Relaxed point defects in Li3NbSe4 (Pna21)

Each is one defect in a periodic cell, named by the atoms that it adds and removes. Nearby atoms may have rearranged, and its site needn't be the most stable one. Unless it was free, the lattice is the bulk crystal's, which may come from another functional.

Se in place of one Nb atom (Li24Nb7Se33, charge +1), loosely relaxed in r2SCAN+rVV10:
64
Lattice="0 6.6252 -8.2363 0 -6.6252 -8.2363 -14.2672 0 0" pbc="T T T"
Se -13.973 -0.317 -14.469
Se -11.798 0.687 -14.528
Se -8.175 1.406 -14.487
Li -9.436 2.619 -12.676
Li -2.548 0.728 -12.639
Se -11.918 2.089 -12.641
Se -2.187 -1.861 -12.453
Se -4.892 1.681 -12.453
Li -0.113 3.097 -12.492
Se -9.624 -1.367 -12.274
Li -7.211 0.181 -12.325
Li -4.67 -2.431 -12.249
Li -11.501 0.079 -10.93
Se -8.515 -4.635 -10.488
Se -13.11 -2.044 -10.476
Nb -1.109 -1.112 -10.455
Se -1.182 1.299 -10.46
Nb -8.408 -2.238 -10.397
Se -6.133 -1.368 -10.443
Se -8.408 1.982 -10.375
Nb -8.348 4.383 -10.368
Se -13.092 4.625 -10.403
Li -14.181 2.898 -8.656
Li -4.722 -2.455 -8.573
Li -4.64 4.106 -8.59
Se -2.221 -1.848 -8.455
Li -0.105 -3.581 -8.398
Se -11.921 1.293 -8.405
Se -2.176 4.748 -8.443
Se -9.542 5.146 -8.426
Se -4.91 -5.013 -8.31
Se -9.302 -1.552 -8.281
Li -11.832 -1.493 -8.3
Li -7.088 0.04 -8.288
Se -4.842 1.563 -8.291
Li -2.538 -5.923 -8.193
Se -11.907 -4.64 -8.231
Li -2.406 0.737 -8.17
Li -9.656 2.539 -8.155
Li -9.416 -4.106 -8.134
Li -7.082 6.415 -8.088
Se -1.039 -5.05 -6.301
Nb -5.913 -4.247 -6.274
Se -5.901 -1.856 -6.302
Se -13.435 -1.608 -6.337
Nb -13.049 0.748 -6.339
Se -8.177 1.568 -6.273
Se -0.929 1.898 -6.318
Nb -5.882 2.378 -6.28
Se -5.761 4.772 -6.304
Li -9.707 2.674 -4.482
Li -11.849 -1.471 -4.365
Li -2.438 0.782 -4.449
Se -11.918 1.301 -4.279
Se -2.21 -1.808 -4.198
Se -9.321 -1.463 -4.179
Se -4.856 1.635 -4.235
Li -4.721 -2.374 -4.028
Li -7.185 0.292 -4.047
Li -14.181 2.842 -3.973
Nb -1.1 -1.089 -2.19
Se -6.092 -1.335 -2.1
Se -1.218 1.32 -2.15
Li -11.252 -0.016 -1.71

Se in place of one Nb atom (Li24Nb7Se33, charge +3), loosely relaxed in r2SCAN+rVV10:
64
Lattice="0 6.6252 -8.2363 0 -6.6252 -8.2363 -14.2672 0 0" pbc="T T T"
Se -0.254 -0.203 -14.61
Se -8.263 1.402 -14.489
Se -11.858 0.475 -14.23
Se -1.68 -1.488 -13.042
Li -9.405 2.67 -12.659
Li -7.187 -0.072 -12.474
Li -2.652 1.207 -12.506
Se -11.938 1.997 -12.539
Se -5.059 1.648 -12.374
Se -9.522 -1.516 -12.33
Li -4.764 -2.492 -12.155
Nb -0.825 -0.956 -10.737
Li -10.67 0.255 -10.674
Se -12.936 -2.003 -10.573
Se -0.946 1.416 -10.508
Se -8.61 -4.755 -10.38
Nb -8.414 -2.349 -10.375
Se -6.155 -1.42 -10.38
Se -13.097 4.718 -10.418
Se -8.438 1.856 -10.337
Nb -8.318 4.271 -10.217
Se -2.306 -1.931 -9.167
Li -14.178 3.029 -8.612
Li -0.036 -3.432 -8.537
Li -4.648 4.055 -8.5
Li -4.839 -2.391 -8.434
Se -9.424 -1.524 -8.351
Li -11.893 -1.229 -8.392
Li -2.403 0.67 -8.352
Se -11.981 1.428 -8.4
Se -2.185 4.822 -8.442
Li -2.675 -5.81 -8.336
Se -5.007 -4.946 -8.269
Li -7.113 0.031 -8.284
Se -4.807 1.508 -8.221
Se -9.441 4.989 -8.235
Se -12.105 -5.138 -8.053
Li -9.626 -4.105 -8.08
Li -7.069 6.436 -8.06
Li -9.624 2.411 -8.038
Se -13.416 -1.631 -6.451
Nb -13.133 0.768 -6.391
Se -1.029 1.865 -6.373
Se -1.197 -4.765 -6.317
Nb -6.023 -4.234 -6.214
Se -6.006 -1.837 -6.193
Se -8.124 1.456 -6.204
Nb -5.849 2.312 -6.201
Se -5.748 4.719 -6.212
Li -2.509 0.712 -4.53
Li -9.685 2.539 -4.462
Li -11.887 -1.351 -4.415
Se -11.972 1.323 -4.359
Li -14.252 -3.274 -4.286
Se -2.239 -1.882 -4.178
Se -4.846 1.612 -4.122
Li -4.793 -2.405 -3.958
Li -7.152 0.156 -4.002
Li -14.114 2.728 -4.006
Se -9.412 -1.439 -3.921
Nb -1.104 -1.052 -2.223
Se -1.232 1.362 -2.227
Se -6.078 -1.392 -2.001
Li -10.821 -0.198 -1.734

Se in place of one Nb atom (Li24Nb7Se33, charge -1), relaxed in r2SCAN+rVV10:
64
Lattice="0 6.6252 -8.2363 0 -6.6252 -8.2363 -14.2672 0 0" pbc="T T T"
Se -13.207 0.834 -14.517
Se -8.231 1.386 -14.527
Li -2.413 0.907 -12.777
Li -9.737 2.424 -12.703
Se -2.194 -1.674 -12.578
Se -4.913 1.561 -12.511
Se -12.18 1.744 -12.518
Se -9.355 -1.598 -12.369
Li -0.086 3.259 -12.389
Li -4.624 -2.399 -12.315
Li -7.207 0.107 -12.32
Li -11.789 -0.775 -12.249
Nb -1.216 -0.981 -10.489
Se -1.27 1.408 -10.456
Se -8.449 1.833 -10.454
Nb -8.327 4.231 -10.467
Se -8.439 -4.802 -10.422
Nb -8.323 -2.4 -10.371
Se -13.222 -1.912 -10.442
Se -6.067 -1.464 -10.385
Se -13.23 4.709 -10.352
Li -4.687 -2.543 -8.544
Se -2.315 -1.713 -8.484
Li -11.811 -0.925 -8.548
Li -4.597 4.196 -8.538
Li -11.78 5.811 -8.534
Se -12.003 1.625 -8.362
Se -9.352 4.99 -8.445
Se -4.926 -5.09 -8.326
Se -12.181 -4.921 -8.288
Li -14.258 -3.219 -8.262
Se -9.37 -1.682 -8.338
Se -4.874 1.615 -8.333
Li -7.133 6.532 -8.331
Li -9.723 -4.268 -8.16
Li -7.085 -0.131 -8.238
Li -2.419 0.849 -8.213
Li -9.61 2.434 -8.171
Se -2.206 5.027 -8.239
Li -2.395 -5.633 -8.093
Li -14.114 3.69 -7.964
Se -1.179 -4.404 -6.281
Nb -5.967 -4.329 -6.303
Se -5.893 -1.928 -6.309
Se -13.053 -1.464 -6.312
Nb -13.049 0.93 -6.318
Se -8.173 1.423 -6.289
Se -1.046 1.86 -6.318
Nb -5.915 2.359 -6.306
Se -5.888 4.754 -6.313
Se -12.521 4.89 -6.268
Li -14.069 3.597 -4.556
Li -9.641 2.485 -4.452
Li -2.398 0.854 -4.399
Se -12.014 1.624 -4.262
Se -4.855 1.643 -4.275
Se -9.38 -1.626 -4.237
Li -4.692 -2.505 -4.076
Se -2.303 -1.709 -4.093
Li -7.162 0.122 -4.125
Li -11.856 -0.941 -4.046
Se -6.066 -1.469 -2.203
Se -1.232 1.434 -2.165
Nb -1.208 -0.949 -2.097

Se in place of one Nb atom (Li24Nb7Se33, charge +2, atomic moments summing to 0.6 μB), loosely relaxed in r2SCAN+rVV10:
64
Lattice="0 6.6252 -8.2363 0 -6.6252 -8.2363 -14.2672 0 0" pbc="T T T"
Se 0.001 -0.226 -14.5
Se -11.826 0.567 -14.52
Se -8.239 1.433 -14.488
Se -11.933 1.975 -12.67
Li -9.454 2.686 -12.682
Se -2.116 -1.79 -12.64
Li -2.681 0.804 -12.642
Li -7.131 -0.078 -12.541
Se -9.515 -1.469 -12.377
Se -5.003 1.694 -12.395
Li -0.031 3.175 -12.422
Li -4.616 -2.44 -12.204
Li -10.782 0.284 -10.818
Se -13.085 -1.988 -10.604
Nb -1.074 -1.088 -10.578
Se -1.201 1.324 -10.53
Se -8.519 -4.682 -10.422
Nb -8.375 -2.276 -10.424
Se -6.107 -1.379 -10.424
Se -8.494 1.9 -10.354
Se -13.068 4.658 -10.393
Nb -8.347 4.309 -10.244
Li -14.233 2.874 -8.692
Se -2.23 -1.914 -8.64
Li -14.264 -3.452 -8.542
Li -4.774 -2.425 -8.505
Li -4.601 4.132 -8.474
Se -9.388 -1.474 -8.395
Li -11.908 -1.319 -8.437
Se -12 1.373 -8.446
Se -2.099 4.804 -8.363
Li -2.623 -5.863 -8.286
Se -4.965 -4.981 -8.262
Li -7.101 0.072 -8.31
Se -9.489 5.046 -8.273
Se -11.94 -4.817 -8.237
Li -2.437 0.68 -8.247
Se -4.832 1.583 -8.235
Li -9.493 -4.037 -8.106
Li -9.681 2.446 -8.058
Li -7.073 6.438 -8.048
Se -13.391 -1.63 -6.411
Nb -13.106 0.752 -6.389
Se -1.008 1.844 -6.354
Se -1.113 -4.898 -6.335
Nb -5.987 -4.217 -6.23
Se -5.964 -1.823 -6.244
Se -8.151 1.496 -6.212
Nb -5.877 2.354 -6.21
Se -5.788 4.763 -6.222
Li -2.472 0.726 -4.466
Li -11.903 -1.37 -4.384
Li -9.7 2.58 -4.448
Se -11.969 1.334 -4.344
Se -4.841 1.628 -4.16
Se -2.217 -1.866 -4.122
Li -4.768 -2.365 -3.983
Se -9.405 -1.404 -3.964
Li -7.158 0.235 -3.969
Li -14.173 2.793 -4.012
Nb -1.063 -1.072 -2.17
Se -1.196 1.336 -2.167
Se -6.091 -1.393 -2.007
Li -10.91 -0.112 -1.76

Li in place of one Se atom (Li25Nb8Se31, charge +1, atomic moments summing to 1.5 μB), loosely relaxed in r2SCAN+rVV10:
64
Lattice="0 6.6252 -8.2363 0 -6.6252 -8.2363 -14.2672 0 0" pbc="T T T"
Nb -13.047 0.777 -14.542
Se -8.166 1.451 -14.518
Li -2.43 0.783 -12.706
Li -9.659 2.517 -12.712
Li -11.957 -1.458 -12.457
Se -11.947 1.364 -12.489
Se -4.838 1.615 -12.5
Li -4.711 -2.341 -12.285
Se -2.192 -1.79 -12.35
Se -9.414 -1.45 -12.269
Li -7.149 0.169 -12.333
Li -14.143 2.824 -12.151
Se -8.377 1.929 -10.484
Nb -8.316 4.33 -10.51
Se -8.361 -4.712 -10.394
Se -1.271 1.418 -10.406
Nb -8.309 -2.307 -10.315
Se -6.066 -1.356 -10.337
Nb -1.144 -0.994 -10.344
Se -13.152 -1.857 -10.206
Li -10.951 -0.118 -9.934
Li -14.136 -3.807 -8.7
Li -4.669 -2.5 -8.554
Li -4.699 4.237 -8.563
Se -11.912 1.826 -8.462
Li -0.071 3.065 -8.468
Se -2.193 4.832 -8.485
Se -9.397 5.134 -8.518
Se -11.938 -5.263 -8.358
Li -11.938 5.174 -8.379
Se -4.856 -5.036 -8.32
Se -2.273 -1.716 -8.333
Se -9.425 -1.596 -8.317
Se -4.944 1.67 -8.33
Li -2.542 0.932 -8.163
Li -9.521 2.558 -8.189
Li -2.438 -5.848 -8.136
Li -9.626 -4.18 -8.143
Li -7.067 -0.141 -8.119
Se -0.932 -4.676 -6.309
Nb -5.901 -4.278 -6.293
Se -5.843 -1.877 -6.292
Li -0.933 -0.913 -6.307
Nb -12.736 1.083 -6.296
Se -8.212 1.492 -6.278
Se -0.939 1.615 -6.3
Nb -5.957 2.435 -6.297
Se -5.916 4.835 -6.309
Se -13.361 5.025 -6.311
Li -2.533 0.92 -4.436
Li -9.555 2.606 -4.418
Se -2.258 -1.728 -4.265
Se -4.916 1.712 -4.26
Se -9.436 -1.533 -4.249
Li -7.142 0.139 -4.197
Se -11.932 1.846 -4.128
Li -0.079 3.075 -4.139
Li -4.678 -2.462 -4.044
Li -10.989 -0.089 -2.655
Se -13.146 -1.867 -2.38
Nb -1.137 -0.998 -2.251
Se -6.064 -1.359 -2.237
Se -1.268 1.413 -2.188
Li -7.101 0.007 -0.104

Li in place of one Se atom (Li25Nb8Se31, charge -1), loosely relaxed in r2SCAN+rVV10:
64
Lattice="0 6.6252 -8.2363 0 -6.6252 -8.2363 -14.2672 0 0" pbc="T T T"
Se -13.01 -1.303 -14.553
Nb -12.994 1.103 -14.541
Se -8.138 1.424 -14.529
Li -2.396 0.847 -12.741
Li -9.505 2.502 -12.687
Se -2.133 -1.763 -12.537
Se -4.823 1.598 -12.513
Se -11.939 1.825 -12.489
Se -9.357 -1.554 -12.422
Li -7.122 0.098 -12.396
Li -4.626 -2.374 -12.321
Li -11.776 -0.763 -12.311
Li -0.026 2.977 -12.059
Nb -1.131 -0.967 -10.495
Se -8.342 -4.73 -10.429
Nb -8.299 -2.328 -10.405
Se -13.132 -1.88 -10.434
Se -6.037 -1.399 -10.408
Se -1.29 1.446 -10.434
Se -8.337 1.893 -10.45
Nb -8.298 4.291 -10.434
Se -13.115 4.754 -10.39
Li -0.034 -3.627 -8.735
Li -4.678 -2.503 -8.57
Se -2.239 -1.788 -8.479
Li -11.766 -0.981 -8.469
Li -4.611 4.213 -8.53
Li -11.736 5.901 -8.538
Se -11.982 1.62 -8.432
Se -9.35 5.024 -8.397
Se -4.843 -5.054 -8.335
Se -11.936 -4.773 -8.346
Se -9.32 -1.602 -8.342
Li -2.564 0.813 -8.318
Se -4.921 1.652 -8.341
Se -2.137 4.884 -8.299
Li -7.063 6.528 -8.261
Li -9.481 -4.167 -8.174
Li -7.062 -0.08 -8.229
Li -9.577 2.449 -8.221
Li -14.149 3.42 -8.245
Li -2.402 -5.759 -8.102
Se -0.967 -4.488 -6.301
Nb -5.875 -4.272 -6.306
Se -5.813 -1.862 -6.313
Li -0.867 -1.511 -6.294
Nb -12.974 1.178 -6.305
Se -1.102 1.367 -6.283
Se -8.196 1.482 -6.295
Nb -5.941 2.421 -6.302
Se -5.849 4.825 -6.308
Li -9.586 2.511 -4.41
Li -2.588 0.786 -4.271
Se -4.915 1.684 -4.253
Se -9.322 -1.568 -4.24
Li -7.146 0.128 -4.169
Se -11.969 1.633 -4.184
Li -4.689 -2.467 -4.051
Se -2.23 -1.796 -4.112
Li -11.775 -0.966 -4.139
Li -0.018 3.138 -4.098
Se -6.038 -1.403 -2.181
Se -1.288 1.461 -2.168
Nb -1.116 -0.963 -2.105

Li in place of one Se atom (Li25Nb8Se31, charge +2, atomic moments summing to 0.8 μB), loosely relaxed in r2SCAN+rVV10:
64
Lattice="0 6.6252 -8.2363 0 -6.6252 -8.2363 -14.2672 0 0" pbc="T T T"
Se -13.438 -1.549 -14.536
Nb -13.038 0.806 -14.539
Se -8.168 1.45 -14.531
Li -9.646 2.556 -12.762
Li -2.407 0.813 -12.732
Li -11.983 -1.36 -12.472
Se -11.909 1.336 -12.492
Se -4.84 1.549 -12.51
Se -2.139 -1.801 -12.391
Li -7.171 0.16 -12.351
Li -4.707 -2.257 -12.327
Se -9.449 -1.419 -12.251
Li -14.088 2.791 -12.093
Se -8.486 1.926 -10.481
Nb -8.344 4.323 -10.535
Se -8.467 -4.711 -10.402
Nb -1.128 -0.996 -10.373
Se -1.284 1.42 -10.414
Nb -8.337 -2.303 -10.308
Se -6.095 -1.361 -10.347
Se -13.126 -1.827 -10.208
Li -10.738 -0.027 -10.113
Li -14.091 -3.829 -8.735
Li -0.038 3.091 -8.652
Li -4.718 -2.589 -8.62
Se -9.449 5.177 -8.572
Li -4.693 4.292 -8.534
Se -11.914 -5.296 -8.355
Se -2.328 -1.735 -8.417
Se -11.889 1.896 -8.402
Se -2.138 4.804 -8.436
Li -11.981 5.264 -8.362
Se -4.852 -5.115 -8.337
Se -9.445 -1.544 -8.333
Li -2.629 0.87 -8.265
Se -4.963 1.721 -8.335
Li -2.416 -5.836 -8.082
Li -9.621 -4.133 -8.11
Li -7.035 -0.158 -8.11
Li -9.454 2.624 -8.138
Se -0.87 -4.526 -6.299
Nb -5.882 -4.329 -6.31
Se -5.798 -1.934 -6.322
Li -0.944 -1.54 -6.293
Nb -12.793 1.243 -6.289
Se -0.919 1.281 -6.29
Se -8.208 1.465 -6.278
Nb -5.973 2.461 -6.293
Se -5.984 4.856 -6.315
Li -9.487 2.668 -4.477
Se -9.443 -1.492 -4.254
Li -2.643 0.858 -4.323
Se -2.333 -1.743 -4.177
Se -4.943 1.791 -4.233
Se -11.902 1.925 -4.179
Li -7.137 0.19 -4.144
Li -4.75 -2.534 -4.021
Li -0.058 3.087 -3.936
Li -10.725 0.002 -2.462
Se -13.128 -1.828 -2.392
Se -6.092 -1.377 -2.232
Nb -1.135 -1.006 -2.218
Se -1.301 1.411 -2.165
Li -7.124 -0.018 -0.094

Li in place of one Nb atom (Li25Nb7Se32, charge -4), loosely relaxed in r2SCAN+rVV10:
64
Lattice="0 6.6252 -8.2363 0 -6.6252 -8.2363 -14.2672 0 0" pbc="T T T"
Se -12.541 -1.478 -14.511
Li -13.072 1.194 -14.509
Se -8.236 1.429 -14.529
Li -14.006 -2.771 -12.978
Li -2.455 0.846 -12.82
Se -2.298 -1.716 -12.578
Li -9.714 2.353 -12.561
Se -4.95 1.607 -12.5
Li -0.147 3.02 -12.542
Li -11.979 -0.336 -12.352
Li -4.653 -2.437 -12.312
Se -9.426 -1.486 -12.256
Li -7.232 0.161 -12.306
Se -12.054 2.126 -12.329
Se -13.29 -1.792 -10.587
Se -8.335 -4.769 -10.499
Nb -1.269 -0.974 -10.522
Se -1.337 1.42 -10.507
Nb -8.253 4.259 -10.466
Nb -8.249 -2.365 -10.375
Se -5.992 -1.408 -10.416
Se -8.311 1.857 -10.338
Se -13.301 4.874 -10.211
Se -9.432 5.118 -8.578
Li -4.628 -2.487 -8.527
Li -4.663 4.166 -8.545
Se -12.042 -4.502 -8.442
Li -11.884 -1.931 -8.353
Se -2.279 -1.673 -8.448
Li -7.108 0.048 -8.371
Li -11.969 6.288 -8.419
Se -4.966 -5.041 -8.337
Li -9.701 -4.269 -8.265
Li -0.14 -3.618 -8.279
Se -9.205 -1.686 -8.312
Se -11.791 1.123 -8.33
Se -4.822 1.598 -8.301
Li -2.252 0.896 -8.169
Li -9.759 2.554 -8.195
Se -2.32 4.906 -8.234
Li -2.477 -5.787 -7.974
Li -14.041 3.906 -7.808
Se -1.252 -4.659 -6.29
Nb -5.981 -4.282 -6.301
Se -5.877 -1.877 -6.315
Se -13.395 -1.648 -6.27
Nb -12.936 0.693 -6.285
Se -8.18 1.512 -6.294
Se -0.858 1.906 -6.293
Nb -5.902 2.356 -6.299
Se -5.901 4.748 -6.306
Li -2.26 0.894 -4.422
Li -9.77 2.588 -4.423
Se -9.212 -1.684 -4.29
Se -4.824 1.616 -4.29
Li -11.88 -1.934 -4.192
Se -11.798 1.158 -4.24
Li -4.647 -2.451 -4.095
Se -2.283 -1.673 -4.13
Li -7.17 0.169 -4.124
Se -6.002 -1.398 -2.187
Nb -1.293 -0.963 -2.051
Se -1.385 1.431 -2.057
Li -7.225 0.09 -0.221

Li in place of one Nb atom (Li25Nb7Se32, charge -3, atomic moments summing to 0.6 μB), relaxed in r2SCAN+rVV10:
64
Lattice="0 6.6252 -8.2363 0 -6.6252 -8.2363 -14.2672 0 0" pbc="T T T"
Li -13.579 0.763 -14.515
Se -8.199 1.427 -14.53
Se -12.021 2.129 -12.926
Li -2.478 0.823 -12.769
Se -2.209 -1.734 -12.556
Li -9.643 2.425 -12.634
Li -11.891 -0.408 -12.458
Se -4.954 1.584 -12.473
Li -4.605 -2.423 -12.308
Se -9.411 -1.5 -12.308
Li -7.208 0.13 -12.341
Se -8.412 -4.76 -10.473
Se -13.178 -1.862 -10.539
Nb -1.165 -0.986 -10.517
Se -1.202 1.412 -10.539
Nb -8.274 -2.356 -10.391
Se -6.01 -1.43 -10.418
Se -8.396 1.868 -10.366
Nb -8.278 4.272 -10.445
Se -13.192 4.784 -10.252
Li -4.627 -2.49 -8.522
Se -2.272 -1.649 -8.495
Li -4.618 4.186 -8.538
Se -9.412 5.11 -8.52
Se -4.969 -5.047 -8.366
Li -7.109 0.067 -8.389
Li -11.897 -1.77 -8.262
Se -9.246 -1.633 -8.341
Se -11.869 1.218 -8.346
Se -4.826 1.613 -8.311
Se -2.237 4.903 -8.26
Li -11.885 6.218 -8.329
Li -9.639 -4.205 -8.197
Li -2.271 0.92 -8.238
Li -9.751 2.546 -8.153
Li -0.157 -3.519 -8.15
Li -2.498 -5.792 -8.037
Se -12.012 -4.496 -7.859
Li -14.018 3.767 -7.866
Se -1.446 -4.589 -6.288
Nb -5.936 -4.301 -6.299
Se -5.871 -1.896 -6.303
Se -13.512 -1.537 -6.277
Nb -13.007 0.79 -6.288
Se -8.17 1.513 -6.292
Se -0.954 1.908 -6.299
Nb -5.891 2.367 -6.296
Se -5.861 4.759 -6.3
Se -12.608 5.02 -6.277
Li -13.971 3.715 -4.678
Li -9.773 2.569 -4.453
Li -0.171 -3.52 -4.416
Li -11.901 -1.781 -4.288
Se -9.257 -1.626 -4.252
Li -2.269 0.931 -4.348
Se -4.823 1.626 -4.278
Se -11.893 1.253 -4.221
Li -4.631 -2.477 -4.086
Se -2.273 -1.641 -4.084
Li -7.151 0.153 -4.13
Se -6.016 -1.425 -2.183
Nb -1.18 -0.974 -2.056
Se -1.229 1.423 -2.029
Li -7.197 0.073 -0.198

Nb in place of one Se atom (Li24Nb9Se31, charge +3, atomic moments summing to 1.4 μB), loosely relaxed in r2SCAN+rVV10:
64
Lattice="0 6.6252 -8.2363 0 -6.6252 -8.2363 -14.2672 0 0" pbc="T T T"
Se -13.589 -1.267 -14.517
Nb -13.003 1.06 -14.519
Se -8.097 1.38 -14.542
Li -9.48 2.514 -12.773
Li -2.392 0.881 -12.732
Li -11.928 -1.16 -12.613
Se -11.793 1.453 -12.498
Se -4.797 1.564 -12.497
Li -4.742 -2.368 -12.352
Se -9.461 -1.558 -12.363
Li -7.108 0.014 -12.447
Se -2.131 -1.78 -12.319
Li -13.878 2.952 -12.034
Nb -0.956 -0.89 -10.457
Se -1.197 1.516 -10.509
Se -8.515 -4.806 -10.413
Nb -8.35 -2.398 -10.399
Se -12.993 -1.835 -10.405
Se -6.11 -1.435 -10.41
Se -8.508 1.817 -10.432
Nb -8.354 4.221 -10.445
Se -12.988 4.773 -10.402
Li -10.631 -0.041 -10.236
Li -13.859 -3.653 -8.752
Li -4.77 -2.555 -8.606
Li -14.189 3.097 -8.631
Se -2.239 -1.627 -8.492
Li -2.711 0.989 -8.455
Li -4.745 4.262 -8.479
Se -2.129 4.853 -8.488
Se -9.465 5.061 -8.481
Se -4.807 -5.084 -8.361
Se -9.442 -1.582 -8.439
Se -5.055 1.699 -8.358
Se -11.793 -5.18 -8.303
Li -7.161 -0.065 -8.286
Se -12.124 1.387 -8.335
Li -11.928 5.46 -8.187
Li -2.398 -5.737 -8.076
Li -9.481 -4.112 -8.072
Li -9.734 2.457 -8.142
Nb -5.832 -4.338 -6.312
Se -0.742 -4.062 -6.28
Se -5.808 -1.937 -6.321
Nb -1.013 -1.157 -6.282
Nb -13.15 0.666 -6.284
Se -8.3 1.434 -6.287
Se -1.271 1.429 -6.291
Nb -6.067 2.408 -6.297
Se -6.012 4.809 -6.292
Li -9.756 2.467 -4.455
Se -9.441 -1.584 -4.169
Li -7.211 0.069 -4.177
Se -12.132 1.402 -4.231
Se -5.033 1.697 -4.246
Se -2.242 -1.609 -4.069
Li -2.685 1.013 -4.103
Li -4.787 -2.523 -4.027
Li -14.185 3.12 -3.933
Li -10.684 -0.09 -2.378
Se -6.113 -1.441 -2.191
Nb -0.945 -0.884 -2.107
Se -1.176 1.523 -2.045
Li -7.124 0.009 -0.159

Nb in place of one Se atom (Li24Nb9Se31, charge -1), loosely relaxed in r2SCAN+rVV10:
64
Lattice="0 6.6252 -8.2363 0 -6.6252 -8.2363 -14.2672 0 0" pbc="T T T"
Se -13.135 -1.333 -14.537
Nb -13.016 1.048 -14.442
Se -8.176 1.401 -14.35
Li -2.42 0.872 -12.624
Li -9.68 2.469 -12.542
Se -2.092 -1.624 -12.449
Li -11.763 -0.922 -12.374
Se -9.318 -1.501 -12.308
Se -12.072 1.635 -12.275
Se -4.867 1.654 -12.324
Li -4.445 -2.52 -12.25
Li -7.143 0.2 -12.135
Se -8.4 -4.798 -10.497
Nb -8.236 -2.409 -10.367
Se -5.972 -1.509 -10.392
Se -13.054 -1.543 -10.339
Nb -1.214 -0.921 -10.267
Se -1.725 1.515 -10.155
Se -8.614 1.839 -10.195
Nb -8.459 4.246 -10.207
Se -13.358 4.079 -10.044
Nb -13.493 1.111 -9.759
Li -11.916 5.758 -8.565
Li -11.535 -1.157 -8.463
Li -4.634 4.022 -8.471
Li -2.249 -5.285 -8.414
Li -4.689 -2.501 -8.421
Se -2.457 5.331 -8.418
Se -2.236 -1.99 -8.33
Li -7.106 -0.001 -8.302
Se -4.928 1.489 -8.279
Se -4.885 -5.062 -8.15
Se -11.877 -4.899 -8.222
Li -14.015 -3.088 -8.211
Se -9.152 -1.754 -8.242
Se -9.457 5.01 -8.164
Li -9.432 -4.322 -8.146
Li -0.65 3.555 -8.053
Li -7.023 6.329 -7.967
Li -2.599 0.525 -7.873
Li -9.944 2.407 -7.877
Nb -13.424 0.911 -7.193
Se -12.982 -1.469 -6.471
Se -1.308 1.938 -6.332
Se -0.994 -4.662 -6.216
Se -5.861 -1.882 -6.161
Se -8.108 1.331 -6.21
Nb -5.855 2.237 -6.191
Se -5.802 4.641 -6.208
Nb -5.92 -4.281 -6.137
Se -11.639 2.154 -5.942
Li -11.408 -0.218 -5.039
Li -14.251 3.368 -4.664
Li -9.552 2.628 -4.556
Li -14.093 -2.92 -4.505
Li -2.234 0.911 -4.277
Se -4.78 1.499 -4.164
Se -2.158 -1.665 -4.126
Li -7.143 -0.027 -4.073
Se -9.528 -1.599 -3.975
Li -4.614 -2.39 -3.927
Se -0.586 1.332 -2.272
Nb -1.04 -1.027 -2.095
Se -6.169 -1.528 -2.015

Nb in place of one Se atom (Li24Nb9Se31, charge +4, atomic moments summing to 0.8 μB), relaxed in r2SCAN+rVV10:
64
Lattice="0 6.6252 -8.2363 0 -6.6252 -8.2363 -14.2672 0 0" pbc="T T T"
Se -13.594 -1.287 -14.52
Nb -12.979 1.032 -14.521
Se -8.119 1.361 -14.539
Li -9.457 2.556 -12.791
Li -2.458 0.785 -12.705
Li -11.964 -1.205 -12.552
Li -7.124 0.011 -12.46
Se -11.753 1.418 -12.506
Se -4.818 1.543 -12.49
Se -9.477 -1.531 -12.354
Li -4.808 -2.355 -12.336
Se -2.155 -1.879 -12.253
Li -13.835 2.832 -12.006
Se -1.198 1.458 -10.518
Nb -8.362 4.261 -10.464
Se -8.476 -4.772 -10.409
Nb -8.361 -2.361 -10.385
Se -6.122 -1.387 -10.395
Nb -1.051 -0.946 -10.371
Se -8.466 1.853 -10.449
Li -10.527 0.037 -10.264
Se -13.07 -1.789 -10.25
Li -13.812 -3.786 -8.792
Li -14.196 3.115 -8.67
Li -4.855 -2.596 -8.621
Li -4.812 4.27 -8.505
Se -2.151 4.747 -8.545
Se -9.474 5.084 -8.487
Se -4.829 -5.107 -8.364
Se -9.476 -1.549 -8.428
Li -2.699 1.092 -8.401
Se -5.056 1.713 -8.371
Se -11.744 -5.215 -8.296
Se -2.359 -1.557 -8.33
Li -7.151 -0.07 -8.264
Se -12.06 1.525 -8.303
Li -11.955 5.413 -8.244
Li -2.462 -5.837 -8.096
Li -9.447 -4.076 -8.058
Li -9.623 2.508 -8.135
Nb -5.852 -4.363 -6.311
Se -0.682 -4.038 -6.292
Se -5.853 -1.967 -6.321
Nb -0.915 -1.262 -6.282
Nb -12.995 0.688 -6.281
Se -8.283 1.412 -6.291
Se -1.112 1.352 -6.283
Nb -6.056 2.412 -6.301
Se -6.029 4.814 -6.298
Li -9.647 2.522 -4.474
Se -12.067 1.534 -4.259
Se -2.348 -1.559 -4.227
Se -9.48 -1.543 -4.178
Li -7.201 0.065 -4.207
Li -2.682 1.091 -4.152
Se -5.034 1.715 -4.24
Li -4.873 -2.564 -4.015
Li -14.201 3.122 -3.887
Se -13.062 -1.799 -2.315
Li -10.552 0.015 -2.329
Se -6.123 -1.388 -2.21
Nb -1.04 -0.946 -2.187
Se -1.188 1.459 -2.037
Li -7.134 -0.009 -0.132
